Relaxed structures from a DFT study of these cases:
- an O vacancy with added H near the interface of amorphous Al2O3 on amorphous InGaZnO4
- an O vacancy near the interface of amorphous Al2O3 on amorphous InGaZnO4

They can include metastable forms and reference structures, such as a clean host or a free molecule. Learned potentials proposed many of the starting structures, and made any amorphous part.

A periodic cell (Al52Ga20HIn20O157Zn20, charge +3), relaxed in r2SCAN:
270
Lattice="11 0 0 0 11 0 0 0 25.6374" pbc="T T T"
O 7.556 9.478 0.226
O 0.247 9.903 0.226
Ga 8.279 3.739 0.3
In 2.558 3.933 0.512
O 5.66 7.17 0.617
Zn 6.944 0.249 0.703
Zn 3.525 0.53 0.677
In 9.393 9.084 1.036
Ga 5.673 5.295 1.064
O 8.958 5.312 1.075
In 10.937 6.128 1.138
In 3.553 7.508 1.093
O 1.372 7.718 1.133
O 5.835 3.23 1.173
O 3.821 5.374 1.344
O 9.063 2.646 1.599
Zn 10.964 2.877 1.62
O 0.392 0.955 1.734
O 3.07 2.173 1.673
O 3.31 9.846 1.661
Zn 1.435 9.654 1.818
O 0.917 4.45 2.161
O 5.81 0.28 2.386
O 8.758 10.612 2.444
O 9.615 7.535 2.506
Ga 5.76 2.115 2.561
O 6.391 5.571 2.849
Zn 8.438 5.809 2.918
Ga 10.331 0.312 3.071
O 4.307 7.719 3.087
Ga 2.828 2 3.465
Zn 8.827 2.89 3.485
O 0.366 9.735 3.471
In 4.234 9.9 3.547
O 1.036 6.713 3.661
O 7.127 2.126 3.82
O 4.578 2.7 3.891
Zn 4.978 4.706 3.924
Ga 1.315 4.885 3.936
Ga 10.721 7.974 3.916
In 7.346 10.922 4.104
O 9.393 4.548 4.234
Zn 2.852 7.121 4.205
In 6.035 7.331 4.277
O 2.887 0.401 4.359
O 1.646 3.037 4.38
O 10.104 1.488 4.475
O 3.208 5.214 4.543
O 5.995 9.396 4.518
O 7.948 6.902 4.957
Zn 1.499 10.109 5.045
O 2.904 8.807 5.112
Ga 5.77 2.458 5.447
O 8.778 10.093 5.434
O 6.189 4.272 5.52
Zn 0.09 2.999 5.616
O 10.699 8.164 5.72
O 6.622 0.931 5.931
O 0.845 4.949 5.884
In 8.346 5.021 5.935
O 5.104 6.838 6.154
In 2.767 4.04 6.286
In 9.769 0.573 6.453
O 4.164 2.393 6.545
In 8.703 8.254 6.481
Zn 0.331 6.596 6.709
Zn 2.763 0.919 6.833
O 0.828 10.759 6.769
In 3.865 8.296 6.884
O 9.742 2.664 7.025
O 1.515 2.541 7.144
O 4.159 10.405 7.2
Zn 5.729 5.347 7.269
O 9.45 6.361 7.363
In 6.391 10.866 7.636
O 1.738 7.731 7.668
O 7.104 8.858 7.697
O 7.494 4.502 7.775
O 3.967 4.537 8.018
Ga 0.85 9.361 7.99
O 8.456 0.459 8.128
Ga 4.347 2.638 8.472
In 8.11 2.602 8.494
O 6.082 2.015 8.585
In 0.261 3.057 8.743
O 10.165 9.111 8.72
O 3.274 1.16 8.989
Zn 8.663 5.521 9.004
O 4.227 8.352 8.994
Ga 3.908 10.278 9.08
O 5.878 6.012 9.356
In 6.388 8.033 9.407
O 2.029 9.773 9.472
O 10.95 1.173 9.603
Zn 2.268 7.636 9.612
O 9.487 3.819 9.661
O 5.665 10.567 9.709
Ga 4.316 5.179 9.769
O 1.655 3.997 10.017
In 9.367 10.941 9.971
Zn 1.682 0.611 10.058
O 8.371 7.02 10.223
Ga 9.996 7.925 10.182
O 4.422 3.388 10.351
Zn 6.04 1.447 10.467
O 0.535 6.989 10.489
O 8.039 1.513 10.564
O 3.324 6.422 10.752
Ga 2.793 3.088 11.24
O 9.734 9.394 11.346
O 6.047 8.505 11.429
In 0.975 5.279 11.635
O 2.203 1.427 11.712
In 9.161 2.811 11.725
Ga 4.614 7.362 11.696
Zn 7.551 6.313 12.025
Zn 5.917 10.256 12.098
O 5.39 1.058 12.23
O 10.965 3.534 12.323
O 8.131 4.529 12.409
O 3.509 8.793 12.423
O 2.75 4.352 12.57
O 5.579 6.228 12.688
O 10.103 0.959 12.784
Ga 0.904 1.297 13.005
Ga 9.723 9.026 13.139
H 4.085 9.16 13.125
O 8.326 7.759 13.238
Zn 4.387 4.825 13.365
Ga 1.972 9.127 13.442
O 0.43 8.192 13.485
O 0.304 5.61 13.65
Ga 5.948 1.971 13.692
O 7.792 2.137 13.746
O 1.585 10.798 13.947
O 5.86 3.773 14.037
Al 0.025 3.939 14.138
Al 7.751 4.032 14.057
O 6.327 9.986 14.109
O 0.974 2.457 14.37
Ga 7.034 8.306 14.369
O 9.495 9.901 14.714
In 9.314 1.048 14.815
Al 0.451 6.899 14.763
O 9.394 3.701 14.895
O 7.469 5.581 15.035
O 3.083 9.042 15
O 4.088 5.704 15.306
O 5.307 1.369 15.359
O 5.637 7.54 15.407
O 1.975 6.735 15.572
Al 3.671 7.464 15.621
Al 2.055 10.408 15.716
Al 6.176 10.861 15.687
O 3.089 3.379 15.823
Al 5.814 5.615 15.786
O 10.128 7.218 15.864
O 0.677 4.258 16.022
Al 1.424 2.492 16.095
Al 2.436 5.008 16.055
O 7.806 0.256 16.241
Al 8.538 6.432 16.22
O 7.998 8.268 16.173
O 2.312 0.994 16.315
Al 9.832 8.996 16.261
O 0.549 9.613 16.324
Al 4.596 2.704 16.405
O 10.544 1.826 16.509
Al 9.754 3.481 16.713
O 5.729 4.076 16.77
O 5.471 9.703 16.821
Al 6.423 8.157 17.047
O 8.895 5.034 17.238
O 8.027 2.729 17.284
O 6.741 6.343 17.375
O 3.914 7.636 17.423
O 2.739 10.107 17.608
Al 7.238 4.239 17.685
Al 7.861 1.074 17.811
O 2.486 5.22 17.826
O 4.318 1.912 17.94
O 1.55 2.567 18.049
Al 4.189 9.307 17.962
Al 1 9.565 18.045
Al 2.652 1.06 18.159
O 10.085 9.077 18.346
O 10.316 3.461 18.509
Al 2.68 6.827 18.463
Al 10.878 1.74 18.633
O 1.331 7.936 18.561
O 6.454 0.446 18.669
Al 1.152 4.269 18.658
O 0.884 0.167 18.792
O 9.314 0.758 18.751
O 6.737 8.446 18.761
O 0.109 5.707 18.855
Al 9.453 4.993 19.216
Al 7.196 6.716 19.212
Al 10.678 7.385 19.244
O 8.939 6.808 19.27
O 7.445 4.714 19.371
Al 5.114 1.462 19.5
Al 9.448 10.241 19.627
O 4.542 9.295 19.694
O 3.346 0.818 19.87
Al 6.366 9.92 19.866
O 3.42 6.703 20.035
O 0.45 1.87 20.421
O 1.857 4.218 20.355
O 5.91 6.341 20.369
O 5.98 2.759 20.46
O 7.992 10.126 20.532
Al 0.967 0.154 20.701
Al 6.116 4.573 20.832
Al 4.836 7.71 20.839
O 2.054 9.719 20.821
O 5.558 0.311 20.913
O 9.752 4.698 20.94
O 0.097 7.443 20.965
O 10.459 10.274 21.023
Al 3.74 10.421 21.002
Al 2.919 5.424 21.137
Al 1.262 2.96 21.482
O 6.209 8.737 21.483
O 4.354 4.514 21.66
Al 6.593 1.628 21.842
Al 0.032 5.764 21.828
Al 1.643 8.152 21.78
O 3.591 8.28 22.036
O 1.792 6.268 22.193
Al 7.585 9.592 22.178
O 8.252 2.323 22.251
O 7.169 4.832 22.312
Al 8.855 4.177 22.401
O 0.974 0.434 22.506
O 2.656 2.424 22.503
O 0.407 3.954 22.63
O 3.846 10.925 22.784
Al 4.113 3.314 22.941
Al 10.591 10.21 22.854
O 6.983 0.085 23.027
O 9.063 9.057 22.996
O 5.585 2.352 23.141
O 9.756 5.923 23.087
Al 2.43 0.825 23.314
O 0.754 8.836 23.265
O 5.012 6.457 23.511
Al 6.554 5.759 23.705
Al 4.132 7.923 23.66
Al 9.26 7.44 23.776
Al 5.336 10.842 23.769
Al 8.692 1.706 23.876
O 9.987 0.515 24.169
O 9.299 3.527 24.205
O 7.557 7.164 24.194
Al 0.088 3.919 24.332
O 5.35 9.13 24.258
O 4.037 3.452 24.7
O 2.818 8.056 24.787
O 2.12 0.506 24.972
Al 5.7 2.636 25.034
Al 1.029 8.385 25.01
O 6.663 4.603 25.087
O 7.488 1.947 25.183
O 0.992 5.136 25.203
O 10.259 7.646 25.226
Al 6.544 8.224 25.206
O 5.187 0.805 25.266
O 0.574 2.56 25.338
Al 0.414 0.732 25.497

A periodic cell (Al52Ga20HIn20O157Zn20, charge +1), relaxed in r2SCAN:
270
Lattice="11 0 0 0 11 0 0 0 25.6374" pbc="T T T"
O 7.575 9.48 0.195
O 0.267 9.902 0.213
Ga 8.302 3.752 0.298
In 2.571 3.945 0.492
O 5.696 7.183 0.641
Zn 6.965 0.251 0.696
Zn 3.544 0.534 0.666
In 9.404 9.08 1.034
Ga 5.688 5.297 1.065
O 8.965 5.33 1.079
In 3.571 7.513 1.075
O 1.383 7.714 1.123
O 5.836 3.225 1.158
In 10.947 6.134 1.161
O 3.834 5.382 1.315
O 3.071 2.19 1.637
O 9.086 2.662 1.592
Zn 10.992 2.881 1.622
O 3.321 9.82 1.603
O 0.393 0.953 1.717
Zn 1.442 9.642 1.826
O 0.93 4.464 2.161
O 5.807 0.289 2.348
O 8.752 10.616 2.419
O 9.614 7.546 2.522
Ga 5.767 2.123 2.559
O 6.379 5.561 2.853
Zn 8.425 5.822 2.932
Ga 10.327 0.31 3.054
O 4.275 7.699 3.085
Ga 2.818 2.03 3.435
Zn 8.833 2.895 3.487
O 0.354 9.73 3.469
In 4.231 9.884 3.503
O 1.005 6.705 3.684
O 7.134 2.118 3.804
O 4.569 2.7 3.876
Zn 4.952 4.712 3.944
Ga 1.303 4.867 3.964
Ga 10.701 7.981 3.963
In 7.337 10.931 4.099
O 2.884 0.381 4.201
O 9.347 4.566 4.238
Zn 2.83 7.114 4.232
O 1.588 3.006 4.34
In 6.005 7.33 4.292
O 10.07 1.474 4.456
O 5.99 9.397 4.465
O 3.173 5.191 4.563
O 7.904 6.905 4.989
Zn 1.538 10.197 5.012
O 2.88 8.826 5.096
O 8.722 10.065 5.446
Ga 5.708 2.459 5.475
O 6.145 4.271 5.516
Zn 0.108 2.958 5.648
O 10.635 8.14 5.768
O 6.579 0.928 5.917
O 0.828 4.923 5.901
In 8.277 5.003 5.945
O 5.006 6.835 6.113
In 9.719 0.56 6.437
In 2.769 4.103 6.405
O 4.129 2.401 6.566
In 8.637 8.244 6.565
O 0.76 10.764 6.701
Zn 0.263 6.546 6.753
In 3.782 8.285 6.905
Zn 2.722 0.958 6.987
O 9.713 2.641 7.014
O 1.486 2.547 7.156
O 4.118 10.423 7.195
Zn 5.64 5.387 7.314
O 9.377 6.32 7.382
O 1.689 7.679 7.642
In 6.342 10.838 7.62
O 7.423 4.437 7.767
O 7.018 8.83 7.767
Ga 0.758 9.296 7.854
O 8.413 0.439 8.117
O 3.978 4.534 8.105
In 8.07 2.57 8.501
Ga 4.37 2.697 8.528
O 6.056 1.927 8.614
O 10.08 9.07 8.643
In 0.214 3.049 8.763
O 3.268 1.191 9.036
Zn 8.508 5.523 9.014
O 4.124 8.37 8.991
Ga 3.848 10.287 9.078
O 5.897 6.098 9.211
O 1.934 9.815 9.265
O 10.904 1.172 9.627
O 9.421 3.818 9.643
In 6.219 8.135 9.564
Zn 2.213 7.73 9.69
O 5.639 10.467 9.721
O 1.632 3.938 9.994
In 9.327 10.919 9.954
Zn 1.618 0.521 10.098
Ga 4.594 5.235 10.148
Ga 9.925 7.903 10.14
O 8.274 7.045 10.232
O 4.494 3.365 10.396
O 0.44 6.942 10.397
Zn 6.054 1.318 10.507
O 8.033 1.503 10.586
O 3.195 6.391 10.756
Ga 2.802 3.045 11.165
O 9.657 9.373 11.305
In 1.106 5.329 11.592
O 5.686 8.456 11.638
O 2.199 1.409 11.674
In 9.209 2.821 11.693
O 5.449 5.782 11.988
Zn 7.488 6.254 11.954
Ga 4.312 7.266 12.018
O 5.351 1.036 12.281
O 10.954 3.644 12.294
Zn 5.552 10.18 12.317
O 8.128 4.507 12.4
O 2.772 4.247 12.543
Ga 2.021 9.13 12.549
O 10.146 0.971 12.783
Ga 0.968 1.217 13.01
Ga 9.752 8.966 13.104
O 8.266 7.744 13.196
Zn 4.394 4.684 13.355
O 0.446 8.276 13.407
O 3.395 7.788 13.478
Ga 5.998 1.931 13.717
O 0.562 5.626 13.665
O 7.837 2.129 13.795
O 1.689 10.655 13.767
O 5.898 3.735 14.034
Al 7.779 4.017 14.05
Al 0.089 3.976 14.085
O 6.329 10.053 14.211
O 0.981 2.441 14.338
Ga 7.107 8.402 14.402
Al 0.612 7.026 14.655
H 3.993 9.721 14.731
O 9.443 9.858 14.69
In 9.363 1.022 14.798
O 9.448 3.811 14.864
O 7.454 5.556 15.029
O 4.117 5.671 15.219
Al 3.697 7.497 15.279
O 5.695 7.535 15.341
O 5.346 1.374 15.402
O 3.393 9.365 15.398
Al 1.939 10.443 15.488
O 2.025 6.831 15.66
O 10.209 7.232 15.73
O 3.098 3.373 15.807
Al 5.803 5.634 15.813
Al 6.254 10.907 15.791
O 0.711 4.25 16.031
Al 2.464 5.045 16.017
Al 1.438 2.489 16.073
Al 8.662 6.406 16.055
O 8.039 8.191 16.19
Al 9.866 8.971 16.234
O 7.894 0.288 16.281
O 2.255 0.938 16.282
O 0.584 9.613 16.286
Al 4.607 2.717 16.404
O 10.543 1.848 16.477
Al 9.8 3.53 16.672
O 5.729 4.073 16.769
O 5.597 9.708 16.883
Al 6.418 8.093 17.051
O 8.937 5.105 17.211
O 8.057 2.806 17.254
O 4.005 7.633 17.331
O 6.668 6.295 17.412
Al 7.257 4.325 17.649
Al 7.908 1.161 17.817
O 2.535 5.213 17.796
O 2.771 10.184 17.829
O 4.308 1.903 17.922
Al 4.197 9.301 17.866
O 1.565 2.55 18.035
Al 1.063 9.593 18.015
Al 2.663 1.031 18.146
Al 2.745 6.858 18.343
O 10.106 9.085 18.302
O 10.344 3.487 18.481
O 1.364 7.945 18.509
O 6.488 0.518 18.644
Al 10.898 1.769 18.64
Al 1.193 4.282 18.611
O 0.824 0.167 18.806
O 9.326 0.821 18.78
O 0.148 5.718 18.84
O 6.795 8.427 18.758
Al 9.491 5.013 19.199
Al 7.238 6.718 19.213
Al 10.722 7.4 19.211
O 8.982 6.815 19.296
O 7.49 4.726 19.362
Al 5.121 1.494 19.481
O 4.587 9.314 19.644
Al 9.491 10.266 19.59
Al 6.395 9.934 19.803
O 3.339 0.892 19.905
O 3.452 6.722 19.953
O 1.894 4.223 20.319
O 0.468 1.889 20.427
O 5.995 2.783 20.449
O 5.945 6.354 20.374
O 8.02 10.139 20.487
Al 0.987 0.165 20.691
Al 6.144 4.592 20.818
Al 4.857 7.743 20.763
O 2.091 9.735 20.823
O 5.581 0.329 20.874
O 9.79 4.695 20.925
O 0.134 7.463 20.938
Al 3.771 10.458 20.947
O 10.475 10.282 21.014
Al 2.951 5.453 21.065
Al 1.303 2.984 21.462
O 6.224 8.755 21.462
O 4.373 4.543 21.638
Al 6.606 1.64 21.823
Al 0.061 5.779 21.798
Al 1.677 8.158 21.755
O 3.62 8.229 22.008
O 1.822 6.267 22.148
Al 7.607 9.606 22.131
O 8.272 2.329 22.238
O 7.197 4.839 22.304
Al 8.884 4.185 22.381
O 0.995 0.432 22.501
O 2.683 2.433 22.494
O 0.443 3.967 22.62
Al 10.611 10.21 22.836
O 3.873 10.919 22.753
Al 4.134 3.342 22.922
O 6.992 0.089 22.997
O 9.074 9.064 22.973
O 5.609 2.381 23.121
O 9.784 5.941 23.059
Al 2.46 0.826 23.291
O 0.769 8.829 23.25
O 5.028 6.425 23.581
Al 4.148 7.895 23.638
Al 6.584 5.751 23.707
Al 5.354 10.82 23.746
Al 9.279 7.452 23.758
Al 8.713 1.717 23.863
O 10.004 0.519 24.155
O 9.321 3.54 24.189
O 7.581 7.161 24.184
O 5.359 9.113 24.243
Al 0.11 3.925 24.319
O 4.057 3.463 24.683
O 2.828 8.039 24.762
O 2.142 0.513 24.951
Al 5.715 2.633 25.018
Al 1.042 8.381 24.999
O 6.697 4.603 25.091
O 5.201 0.802 25.231
O 7.508 1.949 25.17
O 0.995 5.145 25.201
O 10.268 7.65 25.218
Al 6.559 8.218 25.194
O 0.587 2.564 25.326
Al 0.435 0.732 25.482

A periodic cell (Al52Ga20HIn20O157Zn20, charge +3), relaxed in r2SCAN:
270
Lattice="11 0 0 0 11 0 0 0 25.6374" pbc="T T T"
O 7.566 9.451 0.246
Ga 8.314 3.696 0.305
O 0.272 9.891 0.256
In 2.588 3.912 0.516
Zn 6.925 0.214 0.681
Zn 3.541 0.513 0.684
O 5.709 7.161 0.679
In 9.409 9.066 1.038
Ga 5.714 5.274 1.052
O 8.998 5.264 1.097
In 10.957 6.111 1.122
In 3.586 7.476 1.093
O 5.847 3.193 1.182
O 1.401 7.694 1.154
O 3.864 5.336 1.389
O 9.087 2.61 1.625
Zn 10.987 2.875 1.633
O 3.09 2.152 1.698
O 3.323 9.853 1.705
O 0.422 0.951 1.76
Zn 1.455 9.623 1.834
O 0.942 4.451 2.176
O 5.824 0.243 2.4
O 9.631 7.506 2.515
O 8.796 10.557 2.499
Ga 5.774 2.077 2.563
O 6.428 5.529 2.854
Zn 8.486 5.756 2.936
Ga 10.359 0.302 3.087
O 4.316 7.698 3.09
Ga 2.827 1.986 3.485
Zn 8.834 2.861 3.502
O 0.392 9.721 3.492
In 4.255 9.886 3.574
O 1.054 6.706 3.727
O 7.139 2.084 3.832
Zn 4.959 4.676 3.848
O 4.59 2.682 3.899
Ga 1.343 4.873 3.947
Ga 10.725 7.966 3.92
In 7.363 10.889 4.114
Zn 2.879 7.108 4.22
In 6.079 7.3 4.212
O 9.422 4.502 4.279
O 1.65 3.03 4.397
O 2.926 0.424 4.458
O 10.115 1.451 4.517
O 6.021 9.35 4.524
O 3.235 5.193 4.58
O 7.952 6.859 4.993
O 2.935 8.804 5.116
Zn 1.518 10.093 5.056
Ga 5.77 2.427 5.431
O 6.266 4.217 5.476
Zn 0.072 3.006 5.61
O 8.701 10.105 5.565
O 10.653 8.184 5.721
O 6.525 0.866 5.911
O 0.867 4.948 5.912
In 8.363 4.975 5.983
O 5.113 6.822 6.092
In 2.761 4.064 6.351
In 9.783 0.581 6.507
In 8.661 8.226 6.522
O 4.186 2.481 6.604
Zn 0.33 6.615 6.644
Zn 2.812 0.935 6.772
O 0.848 10.772 6.764
In 3.927 8.282 6.874
O 9.662 2.738 7.007
O 1.503 2.542 7.147
Zn 5.679 5.267 7.055
O 4.187 10.371 7.194
O 9.478 6.321 7.341
O 1.744 7.758 7.593
In 6.447 10.798 7.62
O 7.075 8.765 7.818
O 7.36 4.625 7.891
Ga 0.859 9.384 7.981
O 4.108 4.662 8.114
O 8.448 0.481 8.158
Ga 4.388 2.641 8.53
In 8.064 2.641 8.527
O 6.09 1.94 8.61
In 0.238 3.064 8.746
O 10.171 9.145 8.689
O 3.316 1.127 8.964
Zn 8.757 5.539 8.983
O 4.233 8.267 9.012
Ga 3.914 10.244 9.049
O 10.941 1.122 9.467
Zn 2.142 7.408 9.451
O 2.042 9.769 9.474
O 9.471 3.837 9.652
In 6.344 8.187 9.67
O 5.686 10.451 9.699
Ga 4.324 5.165 9.934
Zn 1.684 0.67 9.977
O 1.699 3.885 10.003
In 9.354 10.971 10.027
O 8.321 7.088 10.116
Ga 9.976 7.966 10.127
O 0.392 6.857 10.316
O 4.432 3.351 10.355
Zn 6.081 1.311 10.497
O 8.03 1.546 10.568
O 5.663 6.283 10.587
O 3.05 6.313 10.726
H 2.529 9.252 11.024
Ga 2.833 3.008 11.297
O 9.612 9.355 11.336
In 1.023 5.234 11.565
Ga 4.316 7.407 11.638
O 2.167 1.358 11.691
O 5.787 8.631 11.746
In 9.123 2.793 11.806
Zn 7.801 6.284 11.848
O 3.009 8.967 11.843
O 5.196 1.22 12.194
O 10.976 3.484 12.26
O 8.123 4.556 12.4
Zn 5.344 10.375 12.364
O 2.797 4.324 12.558
O 10.046 0.968 12.749
Ga 0.858 1.279 12.999
Ga 9.54 8.921 13.143
O 8.044 7.727 13.17
O 4.539 7.034 13.409
O 0.371 8.214 13.365
Ga 1.953 9.176 13.355
O 0.257 5.59 13.502
Zn 4.228 4.944 13.617
Ga 5.874 2.085 13.656
O 7.734 2.188 13.708
Ga 6.299 8.136 13.77
O 5.828 3.903 13.864
O 1.482 10.799 13.961
Al 0.028 3.939 14.095
Al 7.717 4.087 14.066
O 6.147 9.98 14.103
O 1.008 2.481 14.316
Al 0.502 6.891 14.579
O 9.461 9.883 14.662
In 9.264 1.036 14.803
O 9.388 3.716 14.841
O 3.046 9.047 14.882
O 7.445 5.571 15.081
O 5.302 1.422 15.314
O 2.044 6.652 15.321
Al 3.751 7.43 15.378
O 4.153 5.633 15.525
O 5.735 7.559 15.493
Al 6.138 10.867 15.647
O 10.189 7.174 15.672
Al 2.021 10.372 15.701
O 3.084 3.368 15.805
O 0.661 4.258 15.97
Al 5.852 5.672 15.98
Al 1.416 2.475 16.061
Al 2.434 5.007 16.058
Al 9.848 8.928 16.147
O 7.768 0.291 16.195
Al 8.612 6.456 16.155
O 2.291 0.97 16.288
O 0.516 9.585 16.348
O 10.546 1.834 16.443
Al 4.595 2.713 16.419
O 8.215 8.216 16.453
Al 9.788 3.506 16.681
O 5.793 4.02 16.784
O 5.509 9.733 16.841
Al 6.563 8.229 17.023
O 8.928 5.069 17.225
O 8.093 2.734 17.266
O 3.846 7.643 17.293
O 6.705 6.333 17.466
O 2.734 10.094 17.586
Al 7.298 4.233 17.696
Al 7.886 1.079 17.785
O 2.435 5.224 17.81
O 4.31 1.888 17.927
Al 4.186 9.26 17.9
O 1.547 2.56 18.025
Al 2.642 1.029 18.136
Al 0.985 9.538 18.075
Al 2.713 6.834 18.407
O 10.337 3.466 18.497
O 10.176 9.056 18.515
Al 10.897 1.74 18.64
O 1.361 7.914 18.59
O 6.488 0.482 18.678
O 9.341 0.743 18.727
Al 1.148 4.264 18.674
O 0.913 0.168 18.802
O 6.739 8.463 18.783
O 0.117 5.706 18.928
Al 7.216 6.742 19.219
Al 9.463 4.997 19.251
Al 10.69 7.398 19.304
O 7.491 4.672 19.393
O 8.95 6.793 19.36
Al 5.118 1.468 19.487
O 4.537 9.294 19.663
Al 9.469 10.247 19.659
Al 6.376 9.937 19.847
O 3.344 0.827 19.868
O 3.478 6.677 19.974
O 1.909 4.191 20.347
O 0.468 1.874 20.428
O 5.959 6.341 20.401
O 5.977 2.757 20.473
O 7.997 10.149 20.543
Al 0.987 0.157 20.713
Al 6.157 4.571 20.83
Al 4.854 7.717 20.787
O 5.556 0.311 20.907
O 2.073 9.716 20.855
O 9.785 4.659 20.971
O 0.104 7.446 21.029
Al 3.757 10.433 20.973
Al 2.959 5.423 21.1
O 10.462 10.316 21.067
Al 1.309 2.949 21.484
O 6.203 8.749 21.489
O 4.389 4.535 21.678
Al 6.599 1.619 21.837
Al 0.062 5.742 21.837
Al 1.666 8.136 21.793
O 3.613 8.201 22.032
O 1.828 6.243 22.173
Al 7.599 9.581 22.17
O 8.265 2.299 22.26
O 7.196 4.809 22.331
Al 8.875 4.142 22.41
O 0.997 0.445 22.528
O 2.703 2.408 22.509
O 0.462 3.934 22.644
O 3.864 10.889 22.782
Al 4.143 3.323 22.943
Al 10.616 10.208 22.868
O 6.997 0.072 23.037
O 9.076 9.045 23.006
O 9.8 5.892 23.121
O 5.609 2.347 23.153
Al 2.464 0.812 23.318
O 0.784 8.837 23.29
O 5.037 6.416 23.648
Al 6.592 5.731 23.723
Al 4.154 7.886 23.66
Al 9.292 7.425 23.77
Al 5.351 10.803 23.76
Al 8.7 1.669 23.876
O 10.008 0.495 24.198
O 9.329 3.491 24.217
O 7.594 7.136 24.212
Al 0.117 3.903 24.334
O 5.367 9.099 24.271
O 4.064 3.439 24.714
O 2.847 8.044 24.805
O 2.144 0.494 24.981
Al 5.719 2.607 25.034
Al 1.057 8.379 25.022
O 6.708 4.577 25.113
O 7.508 1.919 25.198
O 1.028 5.117 25.212
O 10.284 7.636 25.237
Al 6.562 8.189 25.211
O 5.199 0.774 25.263
O 0.603 2.553 25.363
Al 0.439 0.722 25.509
